Relaxed surfaces of InZnGaO4 (P2/m)

Miller indices refer to the conventional cell with roughly a = 5.7 Å, b = 3.3 Å, c = 8.8 Å, beta = 102.5°. A slab's termination, or an adsorbate's site, needn't be the most stable one. Unless it was free, the lattice is the bulk crystal's, which may come from another functional.

A (31-1) slab with CO added as an adsorbate (1 C, 12 Ga, 12 In, 49 O and 12 Zn atoms), relaxed in r2SCAN with the first 42 atoms held:
86
Lattice="9.4232 0 0 4.6823 10.4403 0 0 0 22.7466" pbc="T T F"
O 5.748 3.914 5.835
O 11.471 7.259 5.933
O 6.192 1.32 5.96
O 9.03 2.02 5.982
O 2.627 3.222 5.969
O 8.413 6.535 5.964
O 5.091 8.351 5.978
Zn 4.461 2.452 6.081
In 11.728 5.234 6.086
Zn 9.69 8.021 6.144
O 7.855 9.149 6.056
In 4.713 10.413 6.114
Ga 7.261 2.793 6.168
Ga 6.82 7.631 6.248
In 10.594 2.614 7.509
Zn 5.481 4.841 7.523
In 12.908 7.807 7.533
Zn 6.256 0.331 7.596
O 1.439 0.435 7.618
O 10.284 4.799 7.603
Ga 8.481 5.58 7.584
O 3.67 5.679 7.648
O 12.755 9.937 7.606
O 4.076 1.324 7.73
O 7.673 3.899 7.659
O 6.532 6.497 7.701
Ga 7.931 10.101 7.652
O 9.869 9.146 7.754
O 9.288 2.123 9.22
O 8.768 6.552 9.203
O 7.73 9.107 9.241
O 6.313 1.302 9.339
Ga 4.313 2.258 9.329
Zn 7.461 2.897 9.337
O 2.532 3.05 9.262
O 5.272 3.879 9.313
In 11.733 5.212 9.318
O 11.493 7.379 9.28
Ga 9.725 8.175 9.331
O 4.762 8.284 9.285
In 14.059 10.426 9.338
Zn 6.58 7.511 9.377
Zn 8.615 5.479 10.841
Ga 6.187 0.346 10.921
O 4.19 1.319 10.939
Ga 5.454 4.813 10.931
In 12.908 7.79 10.916
O 9.918 9.166 10.913
Zn 7.745 10.146 10.913
In 10.565 2.599 10.96
O 7.426 3.923 11.005
O 10.431 4.733 10.968
O 3.688 5.606 10.976
O 6.345 6.468 11.021
O 12.644 9.968 10.956
O 1.216 0.461 11.054
O 8.59 6.586 12.436
O 6.496 1.236 12.526
O 5.306 3.831 12.532
Ga 7.241 2.934 12.6
O 11.578 7.347 12.572
Ga 6.69 7.473 12.593
Zn 9.773 8.128 12.633
O 4.91 8.274 12.609
O 7.572 9.113 12.566
In 9.252 0.011 12.682
Zn 4.137 2.244 12.734
O 9.075 2.173 12.653
In 11.728 5.215 12.725
O 2.326 3.081 12.796
Ga 8.35 5.547 13.964
Zn 5.52 5.027 14.095
Ga 8.099 9.964 14.139
Zn 6.11 0.088 14.157
O 4.346 1.086 14.246
O 7.424 3.939 14.159
O 10.083 4.971 14.248
O 6.753 6.558 14.247
In 3.499 7.802 14.157
In 10.192 2.908 14.334
O 3.751 5.785 14.309
O 12.626 9.82 14.293
O 1.575 0.145 14.445
O 9.617 8.927 14.406
C 1.431 1.077 15.408
O 1.81 0.952 16.532

A (31-1) slab (12 Ga, 12 In, 48 O and 12 Zn atoms), relaxed in r2SCAN with the first 42 atoms held:
84
Lattice="9.4232 0 0 4.6823 10.4403 0 0 0 22.7466" pbc="T T F"
O 5.748 3.914 5.835
O 11.471 7.259 5.933
O 6.192 1.32 5.96
O 9.03 2.02 5.982
O 2.627 3.222 5.969
O 8.413 6.535 5.964
O 5.091 8.351 5.978
Zn 4.461 2.452 6.081
In 11.728 5.234 6.086
Zn 9.69 8.021 6.144
O 7.855 9.149 6.056
In 4.713 10.413 6.114
Ga 7.261 2.793 6.168
Ga 6.82 7.631 6.248
In 10.594 2.614 7.509
Zn 5.481 4.841 7.523
In 12.908 7.807 7.533
Zn 6.256 0.331 7.596
O 1.439 0.435 7.618
O 10.284 4.799 7.603
Ga 8.481 5.58 7.584
O 3.67 5.679 7.648
O 12.755 9.937 7.606
O 4.076 1.324 7.73
O 7.673 3.899 7.659
O 6.532 6.497 7.701
Ga 7.931 10.101 7.652
O 9.869 9.146 7.754
O 9.288 2.123 9.22
O 8.768 6.552 9.203
O 7.73 9.107 9.241
O 6.313 1.302 9.339
Ga 4.313 2.258 9.329
Zn 7.461 2.897 9.337
O 2.532 3.05 9.262
O 5.272 3.879 9.313
In 11.733 5.212 9.318
O 11.493 7.379 9.28
Ga 9.725 8.175 9.331
O 4.762 8.284 9.285
In 14.059 10.426 9.338
Zn 6.58 7.511 9.377
Ga 6.192 0.325 10.918
O 4.194 1.28 10.908
In 10.552 2.597 10.909
Ga 5.463 4.848 10.916
Zn 8.608 5.512 10.871
In 12.878 7.81 10.928
O 9.915 9.143 10.934
Zn 7.728 10.125 10.909
O 1.217 0.46 11.026
O 7.458 3.916 11.006
O 10.425 4.739 10.962
O 3.694 5.644 10.966
O 6.419 6.471 11.043
O 12.655 9.972 10.985
O 6.429 1.259 12.517
O 5.318 3.877 12.493
O 8.653 6.527 12.546
O 9.067 2.147 12.631
Ga 7.258 2.921 12.595
O 2.433 3.085 12.641
O 11.518 7.343 12.599
O 4.904 8.223 12.643
O 7.512 9.125 12.587
Zn 4.251 2.251 12.652
In 11.704 5.214 12.714
Ga 6.708 7.442 12.663
Zn 9.708 8.181 12.723
In 14.019 10.407 12.738
Ga 8.367 5.391 13.999
In 10.475 2.609 14.134
Zn 5.498 5.001 14.104
Ga 7.927 10.229 14.079
Zn 6.045 0.129 14.167
O 7.331 3.873 14.191
In 12.884 7.786 14.16
O 1.475 0.562 14.265
O 4.314 1.261 14.289
O 10.096 4.671 14.268
O 3.716 5.763 14.314
O 6.774 6.488 14.284
O 12.56 9.799 14.278
O 9.439 9.107 14.411

A (31-1) slab (12 Ga, 12 In, 48 O and 12 Zn atoms), relaxed in HSE06+D4 with the first 42 atoms held:
84
Lattice="9.4232 0 0 4.6823 10.4403 0 0 0 22.7466" pbc="T T F"
O 5.748 3.914 5.835
O 11.471 7.259 5.933
O 6.192 1.32 5.96
O 9.03 2.02 5.982
O 2.627 3.222 5.969
O 8.413 6.535 5.964
O 5.091 8.351 5.978
Zn 4.461 2.452 6.081
In 11.728 5.234 6.086
Zn 9.69 8.021 6.144
O 7.855 9.149 6.056
In 4.713 10.413 6.114
Ga 7.261 2.793 6.168
Ga 6.82 7.631 6.248
In 10.594 2.614 7.509
Zn 5.481 4.841 7.523
In 12.908 7.807 7.533
Zn 6.256 0.331 7.596
O 1.439 0.435 7.618
O 10.284 4.799 7.603
Ga 8.481 5.58 7.584
O 3.67 5.679 7.648
O 12.755 9.937 7.606
O 4.076 1.324 7.73
O 7.673 3.899 7.659
O 6.532 6.497 7.701
Ga 7.931 10.101 7.652
O 9.869 9.146 7.754
O 9.288 2.123 9.22
O 8.768 6.552 9.203
O 7.73 9.107 9.241
O 6.313 1.302 9.339
Ga 4.313 2.258 9.329
Zn 7.461 2.897 9.337
O 2.532 3.05 9.262
O 5.272 3.879 9.313
In 11.733 5.212 9.318
O 11.493 7.379 9.28
Ga 9.725 8.175 9.331
O 4.762 8.284 9.285
In 14.059 10.426 9.338
Zn 6.58 7.511 9.377
Ga 6.202 0.319 10.899
O 4.187 1.277 10.891
In 10.553 2.597 10.882
O 10.431 4.732 10.939
Ga 5.456 4.854 10.898
Zn 8.617 5.501 10.85
O 3.691 5.649 10.944
In 12.877 7.81 10.902
O 9.927 9.148 10.916
Zn 7.718 10.136 10.889
O 1.211 0.467 11.004
O 7.463 3.921 10.99
O 6.409 6.465 11.028
O 12.66 9.967 10.963
O 6.439 1.26 12.482
O 5.317 3.88 12.463
O 8.656 6.525 12.512
O 9.069 2.14 12.588
Zn 4.246 2.264 12.614
Ga 7.261 2.917 12.558
O 2.428 3.096 12.598
O 11.522 7.335 12.557
Ga 6.706 7.444 12.626
O 4.903 8.23 12.603
O 7.507 9.12 12.552
In 11.702 5.216 12.677
Zn 9.709 8.172 12.685
In 14.019 10.408 12.702
Ga 8.367 5.382 13.948
Ga 7.928 10.232 14.027
Zn 6.048 0.138 14.13
In 10.473 2.608 14.07
O 7.34 3.869 14.144
Zn 5.492 5.004 14.067
In 12.884 7.789 14.099
O 1.476 0.574 14.212
O 4.307 1.261 14.238
O 10.094 4.658 14.219
O 6.777 6.479 14.232
O 12.569 9.789 14.231
O 3.708 5.777 14.264
O 9.439 9.119 14.358

A (31-1) slab with CO added as an adsorbate (1 C, 12 Ga, 12 In, 49 O and 12 Zn atoms), relaxed in HSE06+D4 with the first 42 atoms held:
86
Lattice="9.4232 0 0 4.6823 10.4403 0 0 0 22.7466" pbc="T T F"
O 5.748 3.914 5.835
O 11.471 7.259 5.933
O 6.192 1.32 5.96
O 9.03 2.02 5.982
O 2.627 3.222 5.969
O 8.413 6.535 5.964
O 5.091 8.351 5.978
Zn 4.461 2.452 6.081
In 11.728 5.234 6.086
Zn 9.69 8.021 6.144
O 7.855 9.149 6.056
In 4.713 10.413 6.114
Ga 7.261 2.793 6.168
Ga 6.82 7.631 6.248
In 10.594 2.614 7.509
Zn 5.481 4.841 7.523
In 12.908 7.807 7.533
Zn 6.256 0.331 7.596
O 1.439 0.435 7.618
O 10.284 4.799 7.603
Ga 8.481 5.58 7.584
O 3.67 5.679 7.648
O 12.755 9.937 7.606
O 4.076 1.324 7.73
O 7.673 3.899 7.659
O 6.532 6.497 7.701
Ga 7.931 10.101 7.652
O 9.869 9.146 7.754
O 9.288 2.123 9.22
O 8.768 6.552 9.203
O 7.73 9.107 9.241
O 6.313 1.302 9.339
Ga 4.313 2.258 9.329
Zn 7.461 2.897 9.337
O 2.532 3.05 9.262
O 5.272 3.879 9.313
In 11.733 5.212 9.318
O 11.493 7.379 9.28
Ga 9.725 8.175 9.331
O 4.762 8.284 9.285
In 14.059 10.426 9.338
Zn 6.58 7.511 9.377
Zn 8.624 5.471 10.823
Ga 6.193 0.337 10.901
O 4.182 1.313 10.919
In 10.562 2.6 10.933
O 10.437 4.728 10.944
Ga 5.447 4.821 10.912
In 12.905 7.79 10.891
O 9.929 9.168 10.897
O 12.648 9.963 10.933
Zn 7.732 10.155 10.892
O 1.206 0.469 11.033
O 7.436 3.927 10.989
O 3.684 5.613 10.953
O 6.338 6.462 11.006
O 8.59 6.586 12.405
O 6.505 1.238 12.489
O 5.304 3.833 12.495
O 11.582 7.34 12.534
O 7.56 9.108 12.528
In 9.247 0.009 12.644
O 9.078 2.163 12.617
Ga 7.244 2.93 12.562
Ga 6.686 7.474 12.559
Zn 9.775 8.117 12.6
O 4.907 8.278 12.568
Zn 4.133 2.256 12.693
O 2.324 3.095 12.745
In 11.726 5.22 12.688
Ga 8.343 5.535 13.914
Zn 6.11 0.096 14.122
O 7.419 3.936 14.112
Zn 5.512 5.02 14.062
In 3.503 7.802 14.098
Ga 8.095 9.977 14.082
O 4.341 1.093 14.193
O 10.073 4.952 14.192
O 6.75 6.546 14.196
O 12.631 9.808 14.239
In 10.209 2.903 14.269
O 3.743 5.796 14.26
O 1.579 0.146 14.406
O 9.61 8.946 14.352
C 1.418 1.086 15.349
O 1.752 0.96 16.483
